Relaxed point defects in CsRbIn2Te4 (P4/nbm)

Each is one defect in a periodic cell, named by the atoms that it adds and removes. Nearby atoms may have rearranged, and its site needn't be the most stable one. Unless it was free, the lattice is the bulk crystal's, which may come from another functional.

One Te vacancy (Cs6In12Rb6Te23, charge +2), relaxed in r2SCAN+rVV10:
47
Lattice="0 8.9722 7.44 8.9722 0 7.44 8.9722 8.9722 -7.44" pbc="T T T"
Rb 4.535 4.563 -3.734
Rb 9.053 8.862 -3.702
Te 7.462 6.033 -1.862
Te 12.073 7.577 -1.867
Te 10.503 11.932 -1.865
In 9.002 4.517 -0.025
Cs 4.403 4.578 -0.01
Cs 9.004 8.965 -0.004
In 4.57 9.077 0.049
Cs 9.114 17.818 0.017
In 13.509 9.036 0.075
In 9.007 13.481 0.072
Te 7.485 2.985 1.821
Te 10.521 6.065 1.847
Te 16.253 11.721 1.845
Te 3.029 1.582 1.893
Te 6.02 7.485 1.876
Te 15.016 7.486 1.885
Te 11.963 10.551 1.888
Te 7.467 11.943 1.872
Te 10.47 14.975 1.949
In 9.017 4.528 3.599
In 4.557 0.059 3.682
Rb 4.544 4.5 3.72
Rb 9.024 9.014 3.7
In 4.591 9.072 3.728
In 13.548 9.076 3.671
Rb 13.352 13.546 3.736
In 8.936 13.432 3.765
In 17.167 12.683 4.271
Te 10.491 2.905 5.451
Te 7.461 6.002 5.503
Te 3.079 7.534 5.525
Te 15.074 10.639 5.489
Te 12.092 7.607 5.568
Te 6.072 10.58 5.587
Te 10.5 11.939 5.567
Te 16.434 14.989 5.587
Te 6.093 1.609 5.652
In 8.192 3.669 6.806
Cs 9.068 8.917 7.44
In 4.56 9.052 7.431
Cs 13.441 13.511 7.446
Cs 4.386 4.609 7.459
Te 6.05 7.494 9.314
Te 11.983 10.542 9.338
Rb 8.978 8.973 11.147

One Te vacancy (Cs6In12Rb6Te23, charge -2), relaxed in r2SCAN+rVV10:
47
Lattice="0 8.9722 7.44 8.9722 0 7.44 8.9722 8.9722 -7.44" pbc="T T T"
Rb 8.925 9.142 -3.723
Te 7.418 5.966 -1.881
Te 11.96 7.45 -1.899
Te 10.506 11.901 -1.801
In 8.991 13.481 -0.074
Cs 4.312 4.486 0.009
Cs 8.992 8.928 0.002
In 13.455 8.967 0.005
Te 7.413 2.908 1.838
Te 2.977 1.52 1.901
Te 10.413 5.935 1.864
Te 5.919 7.376 1.856
Te 14.964 7.432 1.873
Te 11.96 10.486 1.905
Te 7.467 11.934 1.858
Te 16.613 12.11 1.895
Te 10.479 14.976 1.915
In 0.436 4.985 3.523
In 4.508 0.009 3.726
Rb 4.422 4.444 3.746
In 4.452 8.922 3.724
Rb 8.917 8.944 3.678
In 13.484 8.958 3.715
In 8.957 13.446 3.7
Rb 13.659 13.412 3.722
In 8.896 4.422 3.784
Te 10.482 2.848 5.417
Te 7.323 6.035 5.397
Te 11.924 7.42 5.503
Te 10.442 11.888 5.547
Te 5.989 1.521 5.57
Te 2.943 7.42 5.584
Te 5.952 10.463 5.559
Te 14.952 10.459 5.616
Te 16.375 15.037 5.692
Cs 8.972 8.811 7.449
In 13.423 8.916 7.417
In 8.921 13.397 7.432
Cs 13.404 13.442 7.433
Cs 8.955 0.085 7.488
Cs 4.567 4.462 7.482
In 4.453 8.954 7.451
In 9.343 4.891 7.577
Te 5.989 7.447 9.316
Te 11.894 10.399 9.294
Rb 13.418 13.396 11.125
Rb 8.934 8.904 11.189

One Te vacancy (Cs6In12Rb6Te23, charge +1, atomic moments summing to 0.6 μB), relaxed in r2SCAN+rVV10:
47
Lattice="0 8.9722 7.44 8.9722 0 7.44 8.9722 8.9722 -7.44" pbc="T T T"
Rb 9.036 8.924 -3.7
Te 7.464 6.04 -1.869
Te 12.045 7.538 -1.856
Te 10.544 11.94 -1.765
Cs 4.41 4.568 -0.007
In 4.567 9.021 0.037
Cs 8.996 8.963 0.012
In 13.514 9.036 0.045
In 9.043 13.521 0.106
Te 7.5 2.982 1.801
Te 10.537 6.07 1.803
Te 3.012 1.568 1.872
Te 6.024 7.458 1.906
Te 15.019 7.5 1.885
Te 11.987 10.555 1.888
Te 16.354 11.845 1.861
Te 7.484 11.961 1.894
Te 10.508 15.009 1.988
In 9.036 4.545 3.575
Rb 4.5 4.46 3.712
Rb 13.494 4.543 3.689
In 4.567 9.049 3.729
Rb 9.027 9.013 3.688
In 13.552 9.072 3.69
Rb 13.415 13.526 3.741
In 8.96 13.449 3.769
In 17.133 12.649 4.389
Te 10.516 2.962 5.42
Te 7.426 6.054 5.365
Te 3.05 7.521 5.538
Te 12.055 7.562 5.53
Te 6.07 1.589 5.581
Te 6.052 10.568 5.58
Te 15.063 10.59 5.561
Te 10.515 11.931 5.557
Te 16.445 15.034 5.682
In 8.129 3.685 6.728
Cs 9.036 8.879 7.416
In 4.546 9.035 7.433
In 9.01 13.486 7.398
Cs 13.456 13.481 7.449
Cs 4.429 4.605 7.464
Cs 0.12 8.919 7.466
Te 6.043 7.477 9.296
Te 11.964 10.496 9.327
In 4.537 9.009 11.122
Rb 8.967 8.995 11.164

One Te vacancy (Cs6In12Rb6Te23, charge -1, atomic moments summing to 0.6 μB), relaxed in r2SCAN+rVV10:
47
Lattice="0 8.9722 7.44 8.9722 0 7.44 8.9722 8.9722 -7.44" pbc="T T T"
Rb 8.939 9.036 -3.727
Te 7.44 5.975 -1.884
Te 11.958 7.453 -1.901
Te 10.501 11.938 -1.938
In 8.996 13.478 -0.122
Cs 4.368 4.517 0.034
Cs 8.998 8.954 -0.027
In 13.451 8.967 0.007
Cs 17.928 8.982 0.02
Cs 13.472 13.44 0.021
Te 7.481 11.953 1.808
Te 2.981 1.522 1.893
Te 7.462 2.95 1.884
Te 10.442 5.976 1.893
Te 5.952 7.42 1.873
Te 14.945 7.427 1.881
Te 11.927 10.472 1.894
Te 16.411 11.901 1.89
Te 10.466 14.963 1.862
In 4.507 0.015 3.731
In 4.491 8.965 3.74
Rb 8.916 8.955 3.701
In 13.47 8.973 3.714
In 8.953 13.448 3.684
Rb 13.528 13.426 3.715
Rb 4.521 4.476 3.761
In 8.95 4.469 3.802
Te 10.471 2.914 5.546
Te 11.939 7.447 5.542
Te 10.44 11.912 5.546
Te 16.434 14.996 5.519
Te 5.991 1.516 5.582
Te 7.421 6.015 5.552
Te 2.973 7.441 5.562
Te 5.984 10.496 5.584
Te 14.959 10.479 5.58
In 4.474 8.968 7.449
In 13.453 8.963 7.425
In 8.951 13.436 7.445
Cs 13.431 13.473 7.411
Cs 8.998 8.862 7.481
In 9.175 4.689 7.681
Te 5.99 7.452 9.318
Te 11.937 10.45 9.32
In 9.199 4.725 10.866
Rb 13.436 13.412 11.145
Rb 8.964 8.988 11.198

One In vacancy (Cs6In11Rb6Te24, charge -3), relaxed in r2SCAN+rVV10:
47
Lattice="0 8.9722 7.44 8.9722 0 7.44 8.9722 8.9722 -7.44" pbc="T T T"
Rb 8.957 8.998 -3.709
In 13.464 8.965 -3.703
Te 7.435 5.978 -1.866
Te 11.949 7.441 -1.868
Te 10.502 11.946 -1.856
Cs 4.207 4.509 -0.004
In 8.944 4.453 0.047
Cs 8.967 8.956 0.002
In 13.462 8.98 -0.007
In 9.004 13.485 -0.049
Te 7.441 2.941 1.848
Te 5.98 7.465 1.827
Te 14.985 7.453 1.838
Te 10.454 5.983 1.856
Te 11.958 10.51 1.854
Te 7.491 11.963 1.857
Te 10.488 14.991 1.886
Te 2.984 1.529 1.957
Te 16.324 11.821 2.094
Rb 4.524 4.482 3.727
In 4.464 8.944 3.718
Rb 8.935 8.971 3.694
In 13.522 9.021 3.689
Rb 4.485 13.431 3.705
Rb 13.498 13.442 3.734
In 8.977 13.472 3.728
In 8.939 4.464 3.889
Te 10.624 2.829 5.296
Te 7.324 6.157 5.31
Te 11.972 7.476 5.432
Te 5.987 1.514 5.563
Te 2.986 7.459 5.62
Te 5.973 10.486 5.58
Te 14.982 10.506 5.569
Te 10.441 11.901 5.56
Te 16.453 15.003 5.593
Cs 9.019 0.211 7.433
Cs 4.693 4.53 7.423
In 13.442 8.979 7.411
Cs 13.436 13.444 7.435
Cs 9.008 8.709 7.454
In 4.475 8.965 7.476
Te 11.955 10.488 9.292
Te 6 7.447 9.381
Te 10.642 6.168 9.628
In 8.977 4.493 11.005
Rb 8.955 9.002 11.163

One In vacancy (Cs6In11Rb6Te24, charge -2, atomic moments summing to 0.6 μB), relaxed in r2SCAN+rVV10:
47
Lattice="0 8.9722 7.44 8.9722 0 7.44 8.9722 8.9722 -7.44" pbc="T T T"
Rb 9.019 8.926 -3.698
In 13.454 8.961 -3.695
Te 7.426 5.985 -1.886
Te 11.951 7.449 -1.851
Te 10.507 11.95 -1.818
Cs 4.231 4.514 0.001
In 4.528 8.986 -0.015
Cs 8.96 8.956 0.004
In 13.472 8.985 -0.004
In 8.994 13.486 -0.014
Te 7.433 2.922 1.791
Te 10.46 5.982 1.81
Te 14.998 7.45 1.83
Te 11.979 10.516 1.865
Te 7.487 11.955 1.872
Te 10.493 14.997 1.882
Te 2.98 1.524 1.954
Te 6.031 7.453 1.952
Te 16.263 11.821 2.298
Rb 4.441 4.443 3.704
In 8.964 4.422 3.741
In 4.452 8.989 3.744
Rb 9.002 9.024 3.69
In 13.508 8.977 3.68
Rb 4.499 13.449 3.695
In 8.983 13.474 3.723
Rb 13.416 13.506 3.758
Te 7.281 6.135 5.123
Te 10.576 2.854 5.293
Te 11.985 7.479 5.479
Te 15.047 10.51 5.463
Te 10.455 11.896 5.545
Te 5.99 1.521 5.557
Te 2.986 7.463 5.616
Te 5.978 10.494 5.603
Te 16.452 15.03 5.634
Cs 9.006 0.245 7.438
Cs 4.673 4.525 7.431
Cs 8.989 8.7 7.426
In 8.942 13.424 7.434
Cs 13.45 13.422 7.436
In 4.472 8.965 7.482
Te 11.947 10.475 9.289
Te 5.994 7.447 9.382
Te 10.594 6.118 9.58
In 9.003 4.539 11.124
Rb 8.961 8.992 11.164

One interstitial Te atom (Cs6In12Rb6Te25, charge -2), loosely relaxed in r2SCAN+rVV10:
49
Lattice="0 8.9722 7.44 8.9722 0 7.44 8.9722 8.9722 -7.44" pbc="T T T"
Rb 8.887 8.872 -3.695
In 13.393 9.036 -3.709
In 8.921 13.305 -3.692
Te 7.329 5.996 -2.102
Te 11.919 7.411 -1.907
Te 10.449 11.784 -1.877
In 9.809 5.172 -0.444
Cs 4.506 4.439 0.024
In 8.94 13.324 -0.005
Cs 13.388 13.388 -0.007
Cs 8.896 17.788 -0.003
Cs 8.939 8.771 0.065
In 13.389 8.911 0.066
Te 7.84 4.147 1.635
Te 7.405 11.809 1.821
Te 10.418 14.849 1.85
Te 2.73 1.432 1.87
Te 14.949 7.427 1.904
Te 11.919 10.464 1.911
Te 16.359 11.832 1.896
Te 5.909 7.458 1.959
Te 10.955 6.413 2.443
Rb 4.635 4.309 3.702
In 4.375 8.987 3.718
In 8.893 13.312 3.727
Rb 13.425 13.394 3.726
Rb 8.823 8.971 3.771
In 13.467 8.976 3.77
Rb 4.575 13.309 3.768
In 9.312 4.773 3.9
Te 10.548 11.705 5.318
Te 2.946 7.339 5.544
Te 10.442 2.865 5.629
Te 11.987 7.409 5.566
Te 5.894 10.374 5.613
Te 14.974 10.49 5.626
Te 16.385 14.847 5.567
Te 5.959 1.425 5.683
Te 7.467 5.956 5.706
Cs 9.102 8.893 7.401
In 8.939 4.369 7.51
In 4.345 8.921 7.476
In 13.359 8.984 7.504
Cs 13.372 13.445 7.488
Te 5.835 7.34 9.33
Te 10.475 5.852 9.39
Te 6.749 10.627 9.39
Te 11.816 10.575 9.402
Rb 9.027 8.778 11.243

One interstitial Te atom (Cs6In12Rb6Te25, charge -1, atomic moments summing to 0.6 μB), relaxed in r2SCAN+rVV10:
49
Lattice="0 8.9722 7.44 8.9722 0 7.44 8.9722 8.9722 -7.44" pbc="T T T"
Rb 8.893 8.894 -3.707
In 13.292 8.911 -3.691
In 8.937 13.319 -3.703
Te 7.425 6.013 -2.007
Te 10.454 11.803 -1.88
Te 11.845 7.336 -1.818
In 9.668 5.043 -0.309
Cs 4.481 4.404 0.025
In 8.959 13.355 -0.012
Cs 13.426 13.359 -0.025
Cs 8.917 8.883 0.056
In 13.368 8.882 0.078
Te 7.75 4.15 1.722
Te 10.451 14.894 1.832
Te 2.737 1.398 1.891
Te 14.966 7.422 1.92
Te 5.894 7.478 1.905
Te 11.917 10.47 1.929
Te 16.375 11.842 1.888
Te 7.444 11.861 1.865
Te 10.888 6.357 2.211
Rb 4.574 4.3 3.718
In 4.386 8.986 3.717
In 8.955 13.384 3.713
Rb 13.442 13.399 3.721
Rb 8.861 8.988 3.769
In 13.456 8.953 3.753
Rb 4.595 13.367 3.783
In 9.336 4.8 3.909
Te 10.555 11.803 5.416
Te 2.968 7.334 5.54
Te 5.887 1.346 5.62
Te 10.46 2.87 5.595
Te 11.988 7.406 5.585
Te 5.905 10.382 5.605
Te 14.955 10.483 5.597
Te 16.4 14.855 5.556
Te 7.486 5.976 5.693
Cs 9.095 8.878 7.404
Cs 17.849 17.815 7.416
In 8.958 4.374 7.499
In 4.357 8.922 7.467
In 13.381 9.015 7.482
Cs 13.454 13.429 7.479
Te 5.829 7.342 9.343
Te 10.489 5.857 9.374
Te 6.753 10.594 9.398
Te 11.835 10.561 9.361
Rb 9.052 8.762 11.229

One interstitial Cs atom (Cs7In12Rb6Te24, charge +1), relaxed in r2SCAN+rVV10:
49
Lattice="0 8.9722 7.44 8.9722 0 7.44 8.9722 8.9722 -7.44" pbc="T T T"
Rb 8.906 8.993 -3.791
In 13.221 8.876 -3.593
Te 7.418 6.17 -2.056
Te 10.417 11.927 -1.971
Te 11.725 7.312 -1.836
Te 14.452 10.439 -1.57
Cs 4.404 4.567 -0.153
In 9.143 4.867 -0.248
In 8.902 13.437 -0.092
Cs 8.849 9.046 -0.024
Cs 13.336 13.448 0.108
In 13.075 8.783 0.199
Te 7.446 3.525 1.505
Te 16.235 11.719 1.742
Te 10.594 6.21 1.804
Te 7.404 11.955 1.824
Te 10.392 14.993 1.778
Te 2.99 1.57 1.946
Te 5.962 7.48 1.909
Te 14.878 7.465 1.913
Te 11.779 10.508 2.011
In 9.017 4.711 3.549
In 17.766 13.209 3.563
In 8.899 13.502 3.629
Rb 4.479 4.474 3.707
Rb 13.448 4.531 3.688
Rb 8.904 9.004 3.744
Rb 13.373 13.43 3.713
In 13.391 8.999 3.766
In 4.703 9.099 3.834
Te 10.449 2.944 5.312
Te 16.404 14.926 5.4
Te 7.404 5.978 5.48
Te 10.43 12.009 5.482
Te 11.887 7.503 5.604
Te 14.892 10.518 5.585
Te 6.151 10.684 5.648
Te 3.523 7.499 5.858
In 8.721 4.177 7.194
Cs 13.427 13.439 7.434
Cs 9 8.934 7.508
In 13.415 9.002 7.494
In 4.761 9.21 7.653
Te 10.377 5.483 9.002
Te 5.957 7.419 9.501
Te 11.937 10.471 9.464
Cs 7.887 10.013 11.071
Rb 10.115 7.764 11.208
Cs 8.977 8.907 14.758

One interstitial Rb atom (Cs6In12Rb7Te24, charge +1), relaxed in r2SCAN+rVV10:
49
Lattice="0 8.9722 7.44 8.9722 0 7.44 8.9722 8.9722 -7.44" pbc="T T T"
Rb 8.911 8.991 -3.775
In 13.237 8.915 -3.587
Te 7.415 6.141 -2.036
Te 10.432 11.921 -1.958
Te 11.751 7.322 -1.842
Te 14.478 10.469 -1.565
Cs 4.389 4.544 -0.155
In 9.127 4.812 -0.237
In 8.92 13.438 -0.084
Cs 8.878 9.031 -0.025
Cs 13.365 13.484 0.116
In 13.113 8.782 0.191
Te 7.431 3.448 1.512
Te 10.573 6.178 1.801
Te 16.257 11.751 1.765
Te 7.418 11.951 1.824
Te 10.406 14.988 1.791
Te 2.979 1.565 1.939
Te 14.888 7.444 1.917
Te 5.966 7.454 1.903
Te 11.801 10.496 2.003
In 8.979 4.687 3.542
In 17.798 13.236 3.585
In 8.907 13.495 3.635
Rb 4.459 4.494 3.706
Rb 13.44 4.511 3.689
Rb 8.922 8.998 3.734
Rb 13.399 13.439 3.718
In 13.404 8.988 3.765
In 4.69 9.071 3.819
Te 10.377 2.884 5.293
Te 16.422 14.939 5.42
Te 7.407 5.983 5.484
Te 10.443 11.993 5.474
Te 11.896 7.491 5.602
Te 14.906 10.51 5.583
Te 6.137 10.655 5.634
Te 3.448 7.502 5.829
In 8.741 4.199 7.211
Cs 13.436 13.427 7.423
Cs 9.01 8.96 7.499
In 13.432 8.985 7.486
In 4.741 9.189 7.636
Te 10.388 5.537 9.026
Te 11.953 10.467 9.441
Te 6.029 7.503 9.527
Rb 7.811 10.085 11.111
Rb 9.995 7.911 11.181
Cs 8.962 8.911 14.787

One interstitial In atom (Cs6In13Rb6Te24, charge +3), relaxed in r2SCAN+rVV10:
49
Lattice="0 8.9722 7.44 8.9722 0 7.44 8.9722 8.9722 -7.44" pbc="T T T"
Rb 8.945 8.989 -3.714
In 8.976 13.439 -3.685
Te 7.514 6.048 -1.945
Te 10.52 11.912 -1.913
Te 11.847 7.313 -1.811
In 9.04 13.497 -0.06
Cs 4.511 4.676 -0.047
In 13.41 8.889 0.037
In 4.549 8.994 -0.009
Cs 8.974 9.02 0.004
Cs 17.827 8.979 -0.01
Cs 13.49 13.301 -0.018
Te 3.092 1.466 1.822
Te 7.57 12.007 1.842
Te 10.587 15.054 1.787
Te 7.77 3.204 1.884
Te 10.531 6.027 1.874
Te 14.969 7.415 1.877
Te 6.069 7.454 1.899
Te 11.955 10.466 1.881
Te 16.459 11.922 1.904
In 4.309 8.713 3.629
In 9.065 13.534 3.636
Rb 4.643 4.431 3.717
In 13.524 8.999 3.701
Rb 8.929 9.062 3.72
Rb 4.614 13.41 3.72
Rb 13.51 13.391 3.721
In 13.331 17.731 3.851
In 9.262 4.756 3.999
Te 2.69 7.117 5.324
Te 5.916 1.398 5.488
Te 12.016 7.478 5.521
Te 10.544 11.949 5.469
Te 16.439 14.996 5.534
Te 15.003 10.501 5.567
Te 10.55 2.957 5.657
Te 7.495 6.06 5.68
Te 5.778 10.263 5.729
In 9.177 13.619 7.233
In 3.958 8.453 7.302
Cs 9.244 8.974 7.398
In 9.002 4.47 7.532
Cs 13.53 13.415 7.454
In 5.924 10.332 8.596
Te 5.988 7.506 9.222
Te 10.519 6.001 9.383
Te 12.031 10.516 9.379
Rb 8.961 9.052 11.158

One interstitial In atom (Cs6In13Rb6Te24, charge +1), relaxed in r2SCAN+rVV10:
49
Lattice="0 8.9722 7.44 8.9722 0 7.44 8.9722 8.9722 -7.44" pbc="T T T"
Rb 8.927 8.958 -3.795
In 13.251 8.964 -3.638
Te 7.425 6.096 -1.981
Te 10.442 11.901 -1.946
Te 11.818 7.372 -1.849
Cs 4.356 4.536 -0.174
In 9.063 4.701 -0.161
In 8.912 13.406 -0.075
In 4.493 9.005 0.03
Cs 8.899 9.008 -0.018
In 13.218 8.858 0.122
Cs 13.368 13.515 0.121
Te 7.323 3.339 1.663
Te 10.526 6.11 1.82
Te 16.251 11.736 1.782
Te 7.421 11.92 1.843
Te 10.381 14.978 1.8
Te 2.963 1.574 1.899
Te 5.986 7.452 1.884
Te 14.9 7.457 1.884
Te 11.843 10.504 1.955
In 8.91 4.703 3.606
In 17.807 13.222 3.596
Rb 4.402 4.543 3.711
Rb 13.435 4.519 3.684
In 13.422 8.997 3.75
In 8.91 13.467 3.657
Rb 13.395 13.454 3.721
Rb 8.942 8.989 3.76
In 4.702 9.064 3.806
Te 10.291 2.858 5.272
Te 16.418 14.897 5.43
Te 7.382 6.026 5.54
Te 10.443 11.971 5.515
Te 11.912 7.513 5.595
Te 14.939 10.519 5.56
Te 6.156 10.647 5.623
Te 5.628 1.608 5.727
Te 3.432 7.514 5.814
In 8.719 4.194 7.23
Cs 13.44 13.438 7.426
Cs 9.019 8.989 7.58
In 4.744 9.187 7.614
Te 10.383 5.518 9.029
Te 12.016 10.497 9.428
Te 6.07 7.573 9.537
Rb 9.975 7.928 11.149
In 7.759 10.183 11.127
Cs 8.945 8.895 14.71

One interstitial In atom (Cs6In13Rb6Te24, charge +2, atomic moments summing to 0.6 μB), relaxed in r2SCAN+rVV10:
49
Lattice="0 8.9722 7.44 8.9722 0 7.44 8.9722 8.9722 -7.44" pbc="T T T"
Rb 8.939 8.972 -3.723
In 8.978 13.433 -3.711
Te 7.52 6.029 -1.9
Te 10.505 11.898 -1.919
Te 11.862 7.321 -1.797
In 9.22 4.687 -0.111
In 9.033 13.482 -0.059
Cs 4.51 4.642 -0.037
In 13.42 8.902 0.03
In 4.539 8.982 -0.017
Cs 8.979 9.026 0.008
Cs 17.844 8.96 -0.033
Cs 13.482 13.324 -0.034
Te 2.991 1.436 1.845
Te 10.551 15.032 1.806
Te 10.65 6.14 1.882
Te 6.047 7.43 1.857
Te 14.987 7.425 1.868
Te 11.968 10.484 1.88
Te 16.456 11.914 1.885
Te 7.562 11.997 1.86
Te 7.864 3.277 1.985
In 4.34 8.758 3.633
Rb 4.64 4.424 3.695
In 13.517 8.987 3.695
Rb 8.917 9.062 3.725
Rb 4.621 13.377 3.723
Rb 13.498 13.396 3.718
In 9.054 13.517 3.678
In 13.307 17.755 3.822
In 9.315 4.802 3.956
Te 2.698 7.119 5.29
Te 5.917 1.404 5.485
Te 12.008 7.467 5.515
Te 10.529 11.951 5.519
Te 16.436 14.972 5.53
Te 10.565 2.962 5.638
Te 14.999 10.493 5.554
Te 7.502 6.065 5.657
Te 5.753 10.22 5.704
In 3.982 8.449 7.306
Cs 9.183 8.973 7.408
In 8.997 4.465 7.494
Cs 13.541 13.422 7.451
In 5.929 10.375 8.64
Te 10.505 5.988 9.349
Te 5.942 7.435 9.271
Te 12.004 10.505 9.324
Rb 8.95 9.05 11.137

Te in place of one Cs atom (Cs5In12Rb6Te25, charge +1), relaxed in r2SCAN+rVV10:
48
Lattice="0 8.9722 7.44 8.9722 0 7.44 8.9722 8.9722 -7.44" pbc="T T T"
Rb 8.984 8.983 -4.213
Te 7.464 6 -1.881
Te 12.012 7.441 -1.886
Te 10.478 11.968 -1.907
Cs 8.989 8.92 -0.135
Cs 4.426 4.506 -0.019
Cs 13.451 13.38 0.018
In 13.47 8.8 0.119
In 9.139 13.418 0.12
Te 7.354 2.983 1.803
Te 5.885 7.492 1.949
Te 11.968 10.414 1.89
Te 7.516 11.923 1.872
Te 10.422 5.904 1.967
Te 14.986 7.339 1.958
Te 10.576 14.95 1.956
Te 3.111 1.582 2.084
Te 16.404 12.052 2.067
Rb 8.944 8.949 3.573
In 8.876 4.338 3.737
In 13.483 8.913 3.748
In 4.318 9.03 3.737
In 8.992 13.452 3.743
Rb 4.463 4.569 3.756
In 0.044 4.655 3.788
Rb 4.488 13.401 3.75
Rb 13.429 13.414 3.783
Te 7.419 5.922 5.562
Te 11.939 7.409 5.563
Te 5.895 10.489 5.557
Te 14.953 10.463 5.586
Te 10.484 11.916 5.572
Te 10.288 2.766 5.748
Te 6.247 1.311 5.813
Te 2.781 7.61 5.768
Te 16.613 15.19 5.836
Cs 8.932 8.945 7.159
In 13.409 8.971 7.44
In 8.96 13.445 7.425
Cs 13.465 13.457 7.449
In 8.851 4.483 7.543
In 4.471 9.085 7.559
Te 10.47 6.057 9.275
Te 5.983 7.39 9.262
Te 11.891 10.545 9.273
Rb 8.899 9.043 10.515
In 4.649 8.907 11.227
Te 8.961 8.904 13.746

Te in place of one Cs atom (Cs5In12Rb6Te25, charge +3), relaxed in r2SCAN+rVV10:
48
Lattice="0 8.9722 7.44 8.9722 0 7.44 8.9722 8.9722 -7.44" pbc="T T T"
Rb 8.856 9.033 -3.729
Te 11.875 7.425 -1.901
Te 10.525 11.888 -1.888
Te 7.337 6.086 -1.821
In 13.426 9.005 -0.064
Cs 4.35 4.498 -0.025
In 8.933 4.523 0.008
Cs 8.956 8.932 0.03
In 9.015 13.226 0.012
Cs 13.544 13.346 -0.016
Te 2.771 1.206 1.614
Te 7.386 2.948 1.794
Te 15.054 7.581 1.78
Te 10.461 15.022 1.785
Te 10.393 5.949 1.944
Te 5.86 7.489 1.941
Te 11.925 10.502 1.857
Te 7.412 11.934 1.877
Te 16.479 12 2.026
In 4.523 9.307 3.567
Rb 4.477 4.413 3.673
In 8.876 4.374 3.748
Rb 13.382 4.598 3.696
Rb 8.988 8.93 3.705
In 13.521 9.036 3.68
Rb 13.492 13.444 3.733
In 13.381 17.807 3.673
In 0.099 4.58 3.776
In 8.676 13.432 3.855
Te 5.932 1.446 5.419
Te 11.969 7.512 5.502
Te 6.036 10.582 5.53
Te 10.44 12.031 5.483
Te 7.433 5.983 5.576
Te 3.015 7.488 5.611
Te 14.955 10.552 5.615
Te 10.33 2.824 5.663
Te 16.776 15.255 5.825
Te 0.9 8.207 7.384
In 4.801 8.962 7.419
Cs 9.023 8.958 7.382
In 13.393 9.018 7.41
Cs 13.46 13.593 7.427
In 8.912 4.484 7.504
Te 11.871 10.644 9.249
Te 10.49 6.049 9.32
Te 6.055 7.38 9.311
Rb 8.899 9.068 11.118

Te in place of one Cs atom (Cs5In12Rb6Te25, charge -1), relaxed in r2SCAN+rVV10:
48
Lattice="0 8.9722 7.44 8.9722 0 7.44 8.9722 8.9722 -7.44" pbc="T T T"
Rb 8.795 8.916 -3.792
Te 7.47 5.926 -1.887
Te 11.825 7.356 -1.894
Te 10.419 12.008 -1.882
In 13.394 8.935 -0.083
Cs 8.958 9.007 -0.096
Cs 4.465 4.465 -0.013
Cs 13.441 13.445 -0.013
In 9.016 13.527 0.088
Te 2.667 1.34 1.465
Te 6.083 7.433 1.73
Te 10.471 6.049 1.811
Te 14.923 7.45 1.785
Te 11.93 10.479 1.826
Te 7.471 2.987 1.943
Te 7.475 11.914 1.872
Te 16.433 12.038 1.952
Te 10.542 14.846 2.065
In 4.634 8.947 3.612
In 13.434 8.933 3.645
In 13.172 17.831 3.592
Rb 4.496 4.525 3.683
In 8.992 4.606 3.726
Rb 8.998 8.951 3.71
Rb 13.493 13.434 3.739
In 9.024 13.299 3.789
In 17.852 13.609 3.802
Te 5.75 1.468 5.367
Te 3.119 7.41 5.373
Te 10.501 3.105 5.514
Te 11.953 7.45 5.543
Te 6.09 10.504 5.487
Te 14.932 10.484 5.491
Te 7.464 6.051 5.607
Te 10.505 11.829 5.685
Te 16.487 15.156 5.756
In 4.589 8.873 7.251
In 13.462 8.985 7.394
Cs 13.491 13.446 7.419
In 8.986 4.487 7.48
In 8.954 13.424 7.457
Cs 8.977 8.941 7.599
Te 0.55 9.005 7.743
Te 5.951 7.473 9.303
Te 12.01 10.498 9.306
Te 10.481 6.037 9.363
Rb 13.474 13.473 11.113
Rb 9.006 9.109 11.532

Te in place of one Cs atom (Cs5In12Rb6Te25, charge -3), relaxed in r2SCAN+rVV10:
48
Lattice="0 8.9722 7.44 8.9722 0 7.44 8.9722 8.9722 -7.44" pbc="T T T"
Rb 8.896 9.079 -3.907
Te 7.626 5.887 -1.999
Te 11.985 7.512 -1.894
Te 10.396 11.938 -1.947
Cs 8.953 8.93 -0.13
In 8.787 13.49 -0.092
Cs 4.567 4.537 -0.008
In 13.511 8.99 0.029
Cs 13.295 13.542 0.019
Te 9.011 17.714 0.038
Te 10.159 15.531 1.338
Te 6.047 7.472 1.842
Te 7.468 11.89 1.804
Te 16.308 11.946 1.766
Te 3.041 1.619 1.908
Te 7.52 2.993 1.915
Te 10.49 6.041 1.856
Te 14.911 7.446 1.922
Te 11.884 10.483 1.865
In 9.551 13.393 3.521
Rb 4.539 4.495 3.73
In 9.061 4.513 3.723
In 13.345 8.891 3.724
In 4.604 8.994 3.737
Rb 4.619 13.449 3.72
Rb 13.315 13.396 3.734
In 17.788 13.38 3.656
In 4.523 0.134 3.758
Rb 8.971 9.053 3.756
Te 16.226 14.876 5.398
Te 10.543 2.957 5.534
Te 3.111 7.443 5.482
Te 14.893 10.453 5.523
Te 6.009 1.604 5.635
Te 7.499 6 5.574
Te 11.893 7.41 5.652
Te 6.063 10.485 5.652
Te 10.624 11.639 5.896
In 8.983 4.391 7.408
In 9.037 13.397 7.366
In 4.416 8.985 7.462
In 13.431 9.004 7.461
Cs 13.466 13.482 7.486
Cs 8.938 8.884 7.636
Te 10.454 5.903 9.33
Te 5.923 7.46 9.365
Te 11.983 10.489 9.397
Rb 8.971 8.891 11.439
